Ag2TlO4 (I41/a)

This crystal was modelled from Cu2InO4 (I41/a; itself a constructed crystal) by replacing Cu by Ag, then replacing In by Tl.

VASP relaxed the cell in r2SCAN, with PBE PAW potentials (O, Ag, Tl_d), a 520 eV cutoff, Gaussian smearing of 0.1 eV. A copy was also relaxed with the machine-learned potential MACE-MPA-0.

Computing times, on virtual CPUs of a shared Intel Xeon server
Method | k-points | One run
r2SCAN (VASP) | 7×7×7 | not given
r2SCAN (GPAW) | 7×7×7 | 13 min on 8 CPUs
rMS-RPBEl (VASP) | 7×7×7 | not given
MACE-MPA-0 | n/a | under 1 s on 1 CPU
One run is the wall time to compute the 14-atom cell from scratch, at fixed geometry with those k-points, plus any analysis of its bands, orbitals and charges, which differs between methods.

The density of states is a broadened average over interpolated bands, and can be 20% or more from the value at the Fermi level itself. A review of the runs doubts the density of states, as the average over energy may be far from the value at the Fermi level itself, and can even change the other way.

The crystal is tetragonal (I41/a). Its primitive cell in fractional coordinates:
a, b, c = 6.618, 6.618, 6.618 Å; α, β, γ = 127.27°, 127.27°, 77.81°
O 0.2609 0.1112 0.4717
O 0.4891 0.1388 0.0283
O 0.8612 0.8894 0.3502
O 0.8888 0.3606 0.1498
O 0.6394 0.7892 0.5283
O 0.1106 0.4608 0.9717
O 0.5392 0.5109 0.6498
O 0.2108 0.7391 0.8502
Ag 0.375 0.125 0.25
Ag 0.875 0.125 0.25
Ag 0.875 0.125 0.75
Ag 0.875 0.625 0.75
Tl 0.25 0.75 0.5
Tl 0.5 0.5 0

At 0 K, MACE-MPA-0 finds no imaginary vibration at the zone centre.

Property | Method and value
Formation energy (eV/atom) | r2SCAN gives −0.378, MACE-MPA-0 gives −0.408
Volume per atom (Å³) | r2SCAN gives 12.71, MACE-MPA-0 gives 13.35
Bulk modulus (GPa) | MACE-MPA-0 gives 97
Density of states within 0.4 eV of E_F (states/eV per atom) | r2SCAN gives 0.48

It has no band gap in r2SCAN, and the states at the Fermi level are mainly O p and Ag d. The hybrid HSE06 in the program VASP has no result, as it failed a test of convergence.